Relaxed point defects in Tb3Ni7B2 (P63/mmc)

Each is one defect in a periodic cell, named by the atoms that it adds and removes. Nearby atoms may have rearranged, and its site needn't be the most stable one. Unless it was free, the lattice is the bulk crystal's, which may come from another functional.

One interstitial C atom (B4CNi14Tb6), relaxed in r2SCAN with the lattice free:
25
Lattice="2.5721 4.392 0.136 2.5175 -4.3606 -0.0001 -0.39 -0.2248 -14.554" pbc="T T T"
Tb 1.975 -1.767 -14.096
C 0.224 0.129 -13.45
Ni 3.727 0.665 -12.175
Ni 2.439 2.894 -12.175
Ni 1.207 0.696 -12.006
Tb 2.432 -1.503 -10.802
B -0.144 -0.084 -10.728
B 2.513 1.451 -10.66
Ni 1.132 0.653 -9.341
Ni 3.689 0.668 -9.195
Ni 2.424 2.86 -9.195
Tb 2.341 -1.556 -7.672
Ni -0.184 -0.107 -7.228
Tb 2.352 1.357 -6.679
Ni 2.292 -3.049 -5.098
Ni 1.023 -0.852 -5.098
Ni 3.593 -0.833 -5.03
B 2.271 -1.597 -3.665
B 4.817 -0.127 -3.567
Tb 2.28 1.315 -3.577
Ni 2.227 -3.08 -2.28
Ni 0.965 -0.893 -2.279
Ni 3.516 -0.878 -2.205
Tb 2.372 1.369 -0.409
Ni 4.755 -0.163 -0.14
